Relaxed surfaces of NbTa2C2 (R-3m)

Miller indices refer to the conventional cell with roughly a = 3.1 Å, c = 22.4 Å. A slab's termination, or an adsorbate's site, needn't be the most stable one. Unless it was free, the lattice is the bulk crystal's, which may come from another functional.

A (0001) slab (4 C, 2 Nb and 4 Ta atoms), relaxed in r2SCAN:
10
Lattice="3.1451 0 0 -1.5726 2.7238 0 0 0 27.411" pbc="T T F"
Ta 0 0 7.52
C 1.573 0.908 8.615
Nb 0 1.816 9.97
C 0 0 11.318
Ta 1.573 0.908 12.503
Ta 0 1.816 14.907
C 0 0 16.093
Nb 1.573 0.908 17.441
C 0 1.816 18.796
Ta 0 0 19.891
